Relaxed structures from a DFT study of the reaction HCOOH* → HCOO* + H* on Mo(110) precovered with 10.7 O per nm²

They can include metastable forms and reference structures, such as a clean host or a free molecule. Learned potentials proposed many of the starting structures, and made any amorphous part.

A slab (Mo64O12), relaxed in rev-vdW-DF2 with the first 32 atoms held:
76
Lattice="10.9074 0 0 -3.6358 10.2836 0 0 0 25" pbc="T T F"
Mo 0 0 6
Mo 2.727 0 6
Mo 5.454 0 6
Mo 8.181 0 6
Mo -0.909 2.571 6
Mo 1.818 2.571 6
Mo 4.545 2.571 6
Mo 7.272 2.571 6
Mo -1.818 5.142 6
Mo 0.909 5.142 6
Mo 3.636 5.142 6
Mo 6.363 5.142 6
Mo -2.727 7.713 6
Mo 0 7.713 6
Mo 2.727 7.713 6
Mo 5.454 7.713 6
Mo 0.909 1.285 8.226
Mo 3.636 1.285 8.226
Mo 6.363 1.285 8.226
Mo 9.089 1.285 8.226
Mo 0 3.856 8.226
Mo 2.727 3.856 8.226
Mo 5.454 3.856 8.226
Mo 8.181 3.856 8.226
Mo -0.909 6.427 8.226
Mo 1.818 6.427 8.226
Mo 4.545 6.427 8.226
Mo 7.272 6.427 8.226
Mo -1.818 8.998 8.226
Mo 0.909 8.998 8.226
Mo 3.636 8.998 8.226
Mo 6.363 8.998 8.226
Mo -2.697 7.684 10.41
Mo 2.727 7.717 10.438
Mo 5.475 7.71 10.431
Mo 1.851 2.549 10.495
Mo 4.581 2.548 10.488
Mo 7.292 2.559 10.476
Mo 10 2.563 10.483
Mo -1.811 5.139 10.465
Mo 0.92 5.136 10.477
Mo 3.656 5.14 10.486
Mo 6.383 5.141 10.481
Mo -0.007 7.703 10.451
Mo -0.885 10.249 10.486
Mo 1.835 10.238 10.466
Mo 4.544 10.276 10.501
Mo 7.26 10.272 10.46
Mo 0.993 1.303 12.645
Mo 1.795 6.38 12.637
Mo 6.461 8.914 12.557
Mo 3.828 1.273 12.749
Mo 6.478 1.296 12.7
Mo 2.805 3.774 12.736
Mo 5.526 3.777 12.731
Mo 8.268 3.811 12.704
Mo 0.08 3.865 12.728
Mo -0.981 6.415 12.726
Mo 4.476 6.379 12.655
Mo 7.199 6.404 12.671
Mo 3.727 8.926 12.668
Mo -1.797 9.023 12.659
Mo 0.998 8.841 12.77
Mo 9.347 1.286 12.882
O 2.36 0.358 13.813
O 2.319 9.949 13.819
O 5.172 9.885 13.808
O 6.872 2.823 13.907
O 1.364 2.873 13.899
O 9.593 2.906 13.947
O 0.41 5.52 13.878
O 3.089 5.478 13.862
O 5.807 5.487 13.856
O 8.506 5.502 13.887
O -0.479 8.081 13.869
O 4.12 2.865 13.951
